Relaxed structures: P21/m Y2S3(10-1) on Pm-3m PbTiO3(100)

1 cell of Y2S3(10-1) on 5 of PbTiO3(100), with [010] along [010]; the film is strained by +3.8% and −2.1% in the plane and −0.6% along its normal. The learned potential PET-MAD placed the film on the substrate, for up to three pairs of terminations. DFT then relaxed up to 6 Å on each side of the interface, with the rest of the substrate held and the rest of the film rigid, and the same atoms of each slab alone.

The interface (75 O, 25 Pb, 36 S, 25 Ti and 24 Y atoms), relaxed in r2SCAN+rVV10:
185
Lattice="3.9296 0 0 0 19.6479 0 0 0 51.2" pbc="T T F"
Pb 0.438 0.048 6.587
O 1.829 1.958 6.572
Pb 0.438 3.977 6.587
O 1.829 5.888 6.572
Pb 0.438 7.907 6.587
O 1.829 9.817 6.572
Pb 0.438 11.836 6.587
O 1.829 13.747 6.572
Pb 0.438 15.766 6.587
O 1.829 17.676 6.572
Ti 2.093 1.986 8.446
Ti 2.093 5.916 8.446
Ti 2.093 9.846 8.446
Ti 2.093 13.775 8.446
Ti 2.093 17.705 8.446
O 3.89 1.934 8.493
O 1.842 3.921 8.455
O 3.89 5.864 8.493
O 1.842 7.851 8.455
O 3.89 9.793 8.493
O 1.842 11.78 8.455
O 3.89 13.723 8.493
O 1.842 15.71 8.455
O 3.89 17.652 8.493
O 1.842 19.64 8.455
Pb 0.21 0.032 10.501
O 1.879 1.951 10.469
Pb 0.21 3.962 10.501
O 1.879 5.88 10.469
Pb 0.21 7.891 10.501
O 1.879 9.81 10.469
Pb 0.21 11.821 10.501
O 1.879 13.739 10.469
Pb 0.21 15.75 10.501
O 1.879 17.669 10.469
O 1.965 0 12.429
O 0 1.965 12.429
Ti 1.965 1.965 12.429
O 1.965 3.93 12.429
O 0 5.894 12.429
Ti 1.965 5.894 12.429
O 1.965 7.859 12.429
O 0 9.824 12.429
Ti 1.965 9.824 12.429
O 1.965 11.789 12.429
O 0 13.754 12.429
Ti 1.965 13.754 12.429
O 1.965 15.718 12.429
O 0 17.683 12.429
Ti 1.965 17.683 12.429
Pb 0 0 14.394
O 1.965 1.965 14.394
Pb 0 3.93 14.394
O 1.965 5.894 14.394
Pb 0 7.859 14.394
O 1.965 9.824 14.394
Pb 0 11.789 14.394
O 1.965 13.754 14.394
Pb 0 15.718 14.394
O 1.965 17.683 14.394
O 1.965 0 16.359
O 0 1.965 16.359
Ti 1.965 1.965 16.359
O 1.965 3.93 16.359
O 0 5.894 16.359
Ti 1.965 5.894 16.359
O 1.965 7.859 16.359
O 0 9.824 16.359
Ti 1.965 9.824 16.359
O 1.965 11.789 16.359
O 0 13.754 16.359
Ti 1.965 13.754 16.359
O 1.965 15.718 16.359
O 0 17.683 16.359
Ti 1.965 17.683 16.359
Pb 0 0 18.324
O 1.965 1.965 18.324
Pb 0 3.93 18.324
O 1.965 5.894 18.324
Pb 0 7.859 18.324
O 1.965 9.824 18.324
Pb 0 11.789 18.324
O 1.965 13.754 18.324
Pb 0 15.718 18.324
O 1.965 17.683 18.324
O 2.023 15.72 20.238
Ti 1.935 1.888 20.3
O 0.049 2.01 20.264
O 1.995 3.978 20.259
Ti 1.918 5.819 20.259
O 0.009 5.969 20.288
O 2.001 7.888 20.271
O 0.024 9.832 20.26
Ti 1.887 9.819 20.259
O 2.014 11.809 20.302
O 0.027 13.76 20.288
Ti 1.882 13.756 20.273
Ti 1.881 17.647 20.253
O 0.04 17.674 20.262
O 2.013 19.643 20.288
Pb 3.821 7.792 22.09
O 2.077 2.064 22.215
O 2.01 9.766 22.243
Pb 3.914 3.705 22.344
O 1.931 6.015 22.306
Pb 3.734 11.888 22.297
O 2.017 13.824 22.279
O 2.01 17.582 22.276
Pb 3.754 15.646 22.364
Pb 3.875 19.602 22.447
O 0.118 1.968 24.025
Ti 1.901 5.795 24.149
Ti 1.849 9.945 24.09
O 1.962 11.808 24.06
Ti 1.867 17.593 24.11
O 2.018 19.621 24.055
O 1.927 4.002 24.233
O 3.925 9.717 24.237
O 0.019 13.742 24.204
O 0.057 17.693 24.229
Ti 1.962 1.823 24.255
O 3.829 6.109 24.339
Ti 1.799 13.781 24.251
O 2.014 15.707 24.285
O 1.901 7.923 24.524
Y 3.837 7.914 25.728
S 2.529 1.791 26.527
S 2.061 10.015 26.623
S 1.827 13.415 26.901
S 1.503 6.118 27.001
Y 0.653 3.35 27.371
Y 0.036 11.501 27.694
S 2.676 17.611 28.163
Y 2.773 15.097 28.726
S 2.687 4.2 29.142
S 0.514 9.139 29.156
S 0.683 1.333 29.429
Y 0.712 6.119 29.742
Y 0.706 18.349 29.923
S 2.773 12.49 30.27
S 0.825 15.495 30.398
Y 2.531 9.651 30.828
Y 2.651 2.176 31.046
S 2.639 7.066 31.376
S 0.678 4.174 31.774
S 2.642 18.919 31.793
Y 0.679 13.456 32.202
S 0.679 10.46 32.596
Y 2.642 5.181 33.481
S 0.678 15.986 33.5
S 2.642 2.163 33.754
Y 2.642 17.66 34.228
S 2.643 13.142 34.325
Y 2.643 10.324 34.58
S 2.643 7.657 34.746
S 0.678 4.868 35.336
Y 0.678 2.2 35.499
S 0.678 19.03 35.758
Y 0.678 14.515 35.855
S 0.678 10.363 36.33
Y 0.678 7.345 36.603
S 2.641 16.189 36.578
S 2.642 2.07 37.486
Y 2.642 18.721 37.881
S 2.643 8.356 38.308
S 0.679 13.259 38.291
S 0.681 5.409 38.73
Y 0.678 10.423 39.113
Y 0.677 2.662 39.375
S 0.677 19.595 39.492
S 2.645 16.797 39.775
Y 2.645 6.4 40.152
Y 2.643 14.023 40.202
S 2.643 11.232 40.831
S 0.679 8.297 41.032
S 2.643 3.271 41.066
Y 0.679 17.501 41.336
S 0.68 14.856 41.845
S 2.646 6.18 42.847
Y 2.645 9.029 42.801
S 0.682 0.048 43.04
Y 2.644 1.881 43.37
Y 0.68 5.952 44.416
S 0.682 8.639 44.638
S 0.681 3.34 44.685

The strained slab of P21/m Y2S3(10-1) alone (36 S and 24 Y atoms), relaxed in r2SCAN+rVV10:
60
Lattice="3.9296 0 0 0 19.6479 0 0 0 32" pbc="T T F"
S 2.587 2.182 6.51
S 2.588 10.063 6.513
Y 0.623 8.512 7.472
Y 0.622 2.622 8.007
S 0.624 13.523 8.127
S 2.589 7.023 8.503
Y 2.588 11.74 8.509
S 2.589 17.567 9.046
Y 2.588 15.066 9.53
S 2.59 4.021 9.707
S 0.624 10.029 9.691
S 0.625 1.152 10.278
Y 0.625 5.842 10.403
Y 0.624 18.183 10.802
S 0.624 15.468 11.237
S 2.59 12.555 11.283
Y 2.589 9.707 11.612
Y 2.59 2.122 11.808
S 2.59 7.095 12.022
S 0.625 4.159 12.57
S 2.589 18.904 12.589
Y 0.626 13.441 12.999
S 0.625 10.445 13.393
Y 2.589 5.166 14.277
S 0.625 15.97 14.296
S 2.589 2.147 14.55
Y 2.588 17.645 15.024
S 2.59 13.127 15.121
Y 2.589 10.309 15.377
S 2.59 7.642 15.542
S 0.625 4.852 16.133
Y 0.624 2.185 16.296
S 0.624 19.015 16.554
Y 0.625 14.499 16.652
S 0.624 10.347 17.126
Y 0.625 7.33 17.399
S 2.588 16.174 17.374
S 2.588 2.054 18.282
Y 2.589 18.705 18.677
S 2.59 8.34 19.105
S 0.626 13.244 19.087
S 0.628 5.393 19.526
Y 0.624 10.407 19.909
Y 0.624 2.647 20.171
S 0.623 19.58 20.288
S 2.592 16.782 20.571
Y 2.592 6.384 20.949
Y 2.589 14.007 20.998
S 2.59 11.217 21.627
S 0.626 8.282 21.828
S 2.589 3.256 21.863
Y 0.625 17.485 22.132
S 0.626 14.84 22.642
S 2.593 6.165 23.643
Y 2.591 9.014 23.597
S 0.629 0.033 23.836
Y 2.591 1.866 24.166
Y 0.626 5.936 25.212
S 0.628 8.624 25.435
S 0.628 3.325 25.481

The interface (75 O, 25 Pb, 36 S, 25 Ti and 24 Y atoms), relaxed in r2SCAN+rVV10:
185
Lattice="3.9296 0 0 0 19.6479 0 0 0 53.76" pbc="T T F"
Pb 0.438 0.048 6.695
O 1.829 1.958 6.68
Pb 0.438 3.977 6.695
O 1.829 5.888 6.68
Pb 0.438 7.907 6.695
O 1.829 9.817 6.68
Pb 0.438 11.836 6.695
O 1.829 13.747 6.68
Pb 0.438 15.766 6.695
O 1.829 17.676 6.68
O 3.89 1.934 8.601
Ti 2.093 1.986 8.554
O 1.842 3.921 8.563
Ti 2.093 5.916 8.554
O 3.89 5.864 8.601
O 1.842 7.851 8.563
Ti 2.093 9.846 8.554
O 3.89 9.793 8.601
O 1.842 11.78 8.563
O 3.89 13.723 8.601
Ti 2.093 13.775 8.554
O 1.842 15.71 8.563
Ti 2.093 17.705 8.554
O 3.89 17.652 8.601
O 1.842 19.64 8.563
Pb 0.21 0.032 10.609
O 1.879 1.951 10.577
Pb 0.21 3.962 10.609
O 1.879 5.88 10.577
Pb 0.21 7.891 10.609
O 1.879 9.81 10.577
Pb 0.21 11.821 10.609
O 1.879 13.739 10.577
Pb 0.21 15.75 10.609
O 1.879 17.669 10.577
O 1.965 0 12.537
O 0 1.965 12.537
Ti 1.965 1.965 12.537
O 1.965 3.93 12.537
O 0 5.894 12.537
Ti 1.965 5.894 12.537
O 1.965 7.859 12.537
O 0 9.824 12.537
Ti 1.965 9.824 12.537
O 1.965 11.789 12.537
O 0 13.754 12.537
Ti 1.965 13.754 12.537
O 1.965 15.718 12.537
O 0 17.683 12.537
Ti 1.965 17.683 12.537
Pb 0 0 14.502
O 1.965 1.965 14.502
Pb 0 3.93 14.502
O 1.965 5.894 14.502
Pb 0 7.859 14.502
O 1.965 9.824 14.502
Pb 0 11.789 14.502
O 1.965 13.754 14.502
Pb 0 15.718 14.502
O 1.965 17.683 14.502
O 1.965 0 16.467
O 0 1.965 16.467
Ti 1.965 1.965 16.467
O 1.965 3.93 16.467
O 0 5.894 16.467
Ti 1.965 5.894 16.467
O 1.965 7.859 16.467
O 0 9.824 16.467
Ti 1.965 9.824 16.467
O 1.965 11.789 16.467
O 0 13.754 16.467
Ti 1.965 13.754 16.467
O 1.965 15.718 16.467
O 0 17.683 16.467
Ti 1.965 17.683 16.467
Pb 0 0 18.432
O 1.965 1.965 18.432
Pb 0 3.93 18.432
O 1.965 5.894 18.432
Pb 0 7.859 18.432
O 1.965 9.824 18.432
Pb 0 11.789 18.432
O 1.965 13.754 18.432
Pb 0 15.718 18.432
O 1.965 17.683 18.432
Ti 1.926 1.995 20.32
O 1.972 3.852 20.298
O 0.002 5.819 20.334
O 0.01 1.855 20.371
Ti 1.964 5.987 20.393
O 1.947 7.855 20.415
Ti 2.038 9.87 20.425
O 3.897 9.859 20.397
O 1.925 11.808 20.375
Ti 2.052 13.762 20.366
O 3.902 13.762 20.365
O 1.964 15.74 20.378
Ti 1.9 17.64 20.358
O 0.016 17.734 20.404
O 1.995 19.637 20.455
Pb 3.825 0.028 22.22
Pb 3.926 4.045 22.188
O 1.977 5.635 22.271
O 1.929 9.939 22.421
O 1.962 13.734 22.391
O 1.999 17.75 22.41
O 1.975 2.014 22.469
Pb 0.081 11.754 22.488
Pb 0.045 7.941 22.613
Pb 3.88 15.785 22.685
O 0.018 5.694 23.729
O 1.959 7.755 24.099
Ti 1.999 5.91 24.241
Ti 1.904 13.829 24.203
Ti 1.879 17.827 24.231
Ti 1.911 1.932 24.267
O 0.044 13.776 24.345
O 2.011 15.727 24.296
O 2.011 0.055 24.394
O 3.893 9.796 24.352
Ti 2.069 9.993 24.406
O 1.981 11.803 24.394
O 0.061 17.686 24.351
O 0.049 2.147 24.579
O 1.991 3.942 24.974
S 3.89 6.525 26.086
Y 3.928 3.729 26.393
S 1.929 9.923 27.177
Y 1.92 7.106 27.651
S 3.889 1.575 27.959
S 1.947 4.532 28.188
Y 3.89 10.41 29.01
S 3.885 7.645 29.468
Y 1.923 2.239 29.717
S 3.88 12.993 30.027
S 1.914 17.396 30.426
S 1.919 10.025 31.038
Y 1.914 14.686 31.001
Y 1.916 7.096 31.353
S 1.914 4.436 31.484
S 3.885 1.453 31.593
Y 3.878 18.386 31.986
Y 3.88 11.309 32.602
S 3.879 15.659 32.659
S 3.88 7.087 33.02
Y 3.88 4.069 33.293
S 1.914 12.913 33.268
S 1.914 18.442 34.176
Y 1.914 15.445 34.572
S 1.916 5.08 34.999
S 3.882 9.983 34.981
S 3.883 2.133 35.421
Y 3.878 7.049 35.755
Y 3.879 19.111 36.09
S 3.879 16.32 36.18
S 1.918 13.507 36.562
Y 1.916 10.716 36.654
Y 1.917 3.131 36.986
S 1.913 8.047 37.323
S 3.88 5.1 37.742
S 1.915 0.198 37.761
Y 3.881 14.382 38.17
S 3.881 11.386 38.564
Y 1.915 6.107 39.449
S 3.88 16.912 39.467
S 1.915 3.089 39.721
Y 1.915 18.644 40.152
S 1.916 14.063 40.285
Y 1.915 11.197 40.644
S 1.914 8.572 40.743
S 3.881 5.835 41.25
Y 3.879 3.191 41.521
S 3.88 0.24 41.593
Y 3.88 15.467 41.651
S 3.879 11.223 42.373
Y 3.878 8.417 42.653
S 1.915 16.95 42.675
S 1.913 2.59 43.455
Y 1.914 19.562 43.728
S 3.875 5.318 44.303
S 1.913 8.508 44.526
S 3.877 0.176 45.438
Y 3.876 2.901 45.55
Y 1.908 6.186 45.631
S 1.911 3.874 47.042

The strained slab of P21/m Y2S3(10-1) alone (36 S and 24 Y atoms), relaxed in r2SCAN+rVV10:
60
Lattice="3.9296 0 0 0 19.6479 0 0 0 34.56" pbc="T T F"
S 3.855 6.397 6.618
Y 3.855 4.03 7.845
Y 1.891 7.359 8.155
S 1.891 10.047 8.234
S 3.856 1.714 8.974
S 1.89 4.775 9.276
Y 3.856 10.391 9.962
S 3.856 7.61 10.191
Y 1.891 2.229 10.817
S 3.856 12.984 10.997
S 1.892 17.411 11.346
Y 1.891 14.651 11.907
S 1.891 9.978 12.036
Y 1.892 7.16 12.154
S 1.893 4.439 12.398
S 3.856 1.438 12.571
Y 3.857 18.322 12.918
Y 3.856 11.303 13.517
S 3.856 15.646 13.569
S 3.857 7.086 13.919
Y 3.858 4.069 14.192
S 1.891 12.913 14.167
S 1.892 18.441 15.075
Y 1.892 15.444 15.47
S 1.893 5.079 15.898
S 3.859 9.982 15.88
S 3.861 2.132 16.319
Y 3.855 7.048 16.654
Y 3.856 19.111 16.988
S 3.856 16.32 17.079
S 1.895 13.506 17.461
Y 1.893 10.715 17.552
Y 1.895 3.13 17.884
S 1.891 8.046 18.222
S 3.857 5.1 18.64
S 1.892 0.197 18.659
Y 3.859 14.382 19.069
S 3.858 11.386 19.462
Y 1.892 6.107 20.347
S 3.858 16.911 20.366
S 1.892 3.088 20.62
Y 1.893 18.643 21.05
S 1.894 14.063 21.183
Y 1.893 11.196 21.543
S 1.891 8.571 21.642
S 3.858 5.834 22.149
Y 3.857 3.191 22.419
S 3.858 0.239 22.492
Y 3.857 15.466 22.549
S 3.857 11.222 23.271
Y 3.855 8.416 23.552
S 1.893 16.949 23.574
S 1.891 2.589 24.354
Y 1.891 19.561 24.627
S 3.853 5.318 25.202
S 1.891 8.508 25.424
S 3.855 0.175 26.336
Y 3.853 2.901 26.449
Y 1.885 6.185 26.53
S 1.889 3.873 27.941

The interface (75 O, 25 Pb, 36 S, 25 Ti and 24 Y atoms), relaxed in r2SCAN+rVV10:
185
Lattice="3.9296 0 0 0 19.6479 0 0 0 53.76" pbc="T T F"
O 0.057 2.022 7.447
O 0.057 5.951 7.447
O 0.057 9.881 7.447
O 0.057 13.81 7.447
O 0.057 17.74 7.447
O 2.028 0.051 7.452
O 2.028 3.98 7.452
O 2.028 7.91 7.452
O 2.028 11.839 7.452
O 2.028 15.769 7.452
Ti 1.885 1.895 7.592
Ti 1.885 5.824 7.592
Ti 1.885 9.754 7.592
Ti 1.885 13.684 7.592
Ti 1.885 17.613 7.592
Pb 3.807 3.828 9.283
Pb 3.807 7.758 9.283
Pb 3.807 11.688 9.283
Pb 3.807 15.617 9.283
Pb 3.807 19.547 9.283
O 2.018 2.011 9.416
O 2.018 5.941 9.416
O 2.018 9.871 9.416
O 2.018 13.8 9.416
O 2.018 17.73 9.416
O 2.021 0.035 11.416
Ti 1.895 1.903 11.436
O 0.043 2.012 11.414
O 2.021 3.965 11.416
Ti 1.895 5.833 11.436
O 0.043 5.941 11.414
O 2.021 7.894 11.416
Ti 1.895 9.762 11.436
O 0.043 9.871 11.414
O 2.021 11.824 11.416
Ti 1.895 13.692 11.436
O 0.043 13.801 11.414
O 2.021 15.754 11.416
Ti 1.895 17.621 11.436
O 0.043 17.73 11.414
Pb 0 0 13.357
O 1.965 1.965 13.357
Pb 0 3.93 13.357
O 1.965 5.894 13.357
Pb 0 7.859 13.357
O 1.965 9.824 13.357
Pb 0 11.789 13.357
O 1.965 13.754 13.357
Pb 0 15.718 13.357
O 1.965 17.683 13.357
O 1.965 0 15.322
O 0 1.965 15.322
Ti 1.965 1.965 15.322
O 1.965 3.93 15.322
O 0 5.894 15.322
Ti 1.965 5.894 15.322
O 1.965 7.859 15.322
O 0 9.824 15.322
Ti 1.965 9.824 15.322
O 1.965 11.789 15.322
O 0 13.754 15.322
Ti 1.965 13.754 15.322
O 1.965 15.718 15.322
O 0 17.683 15.322
Ti 1.965 17.683 15.322
Pb 0 0 17.287
O 1.965 1.965 17.287
Pb 0 3.93 17.287
O 1.965 5.894 17.287
Pb 0 7.859 17.287
O 1.965 9.824 17.287
Pb 0 11.789 17.287
O 1.965 13.754 17.287
Pb 0 15.718 17.287
O 1.965 17.683 17.287
O 1.965 0 19.251
O 0 1.965 19.251
Ti 1.965 1.965 19.251
O 1.965 3.93 19.251
O 0 5.894 19.251
Ti 1.965 5.894 19.251
O 1.965 7.859 19.251
O 0 9.824 19.251
Ti 1.965 9.824 19.251
O 1.965 11.789 19.251
O 0 13.754 19.251
Ti 1.965 13.754 19.251
O 1.965 15.718 19.251
O 0 17.683 19.251
Ti 1.965 17.683 19.251
Pb 0.166 0.133 21.216
O 1.889 1.938 21.218
Pb 0.199 4 21.215
O 1.891 5.865 21.206
Pb 0.189 7.808 21.246
O 1.903 9.905 21.194
Pb 0.081 11.573 21.196
Pb 0.063 15.932 21.162
O 1.903 17.59 21.201
O 1.958 13.748 21.278
O 1.893 7.851 23.135
O 3.891 9.91 23.121
Ti 2.028 13.742 23.07
O 3.89 1.922 23.203
O 3.907 5.817 23.17
O 3.874 17.617 23.151
O 1.827 19.638 23.199
Ti 2.082 1.992 23.263
O 1.852 3.911 23.255
Ti 2.097 5.948 23.274
Ti 2.055 9.77 23.297
O 1.901 15.651 23.334
Ti 2.028 17.734 23.28
O 1.877 11.837 23.36
O 3.889 13.709 23.444
Pb 0.117 15.793 24.974
O 1.849 1.926 25.137
Pb 0.433 4.005 25.134
O 1.874 5.88 25.125
O 1.836 9.773 25.095
Pb 0.241 11.798 25.067
O 1.82 17.738 25.108
Pb 0.44 0.089 25.209
Pb 0.569 7.861 25.565
O 1.8 13.647 25.791
Y 1.988 13.838 27.788
S 2.074 8.183 27.886
S 0.039 15.929 27.942
S 0.049 12.211 28.828
Y 0.098 9.148 29.311
S 0.093 19.283 29.255
Y 2.053 17.314 29.479
S 2.055 3.807 30.132
Y 2.059 1.224 30.648
S 2.053 10.201 30.962
S 0.101 15.728 30.995
S 0.091 7.261 31.322
Y 0.089 12.027 31.645
Y 0.092 4.542 31.849
S 0.094 1.818 32.331
S 2.061 18.559 32.378
Y 2.061 15.807 32.779
Y 2.055 8.131 32.951
S 2.055 13.142 33.144
S 2.055 5.283 33.723
S 0.091 10.186 33.704
Y 0.092 19.467 34.132
S 0.092 16.471 34.526
S 0.091 2.349 35.43
Y 2.055 11.192 35.411
S 2.055 8.174 35.683
Y 2.055 4.023 36.157
S 2.056 19.153 36.255
Y 2.055 16.335 36.51
S 2.056 13.669 36.676
S 0.091 10.879 37.266
Y 0.091 8.211 37.429
S 0.09 5.393 37.688
Y 0.091 0.878 37.785
S 0.09 16.374 38.26
S 2.054 2.553 38.507
Y 0.091 13.356 38.533
S 2.055 8.081 39.415
Y 2.055 5.084 39.811
S 2.056 14.367 40.238
S 0.092 19.27 40.22
S 0.094 11.42 40.66
Y 0.091 16.434 41.043
Y 0.09 8.673 41.305
S 0.089 5.958 41.422
S 2.058 3.16 41.704
Y 2.055 0.386 42.131
Y 2.058 12.411 42.082
S 2.056 17.243 42.761
S 2.055 9.282 42.996
S 0.092 14.308 42.962
Y 0.092 3.864 43.266
S 0.093 1.219 43.775
Y 2.058 15.041 44.731
S 2.059 12.191 44.777
S 0.095 6.06 44.969
Y 2.057 7.892 45.3
Y 0.092 11.963 46.346
S 0.094 9.351 46.615
S 0.095 14.65 46.568
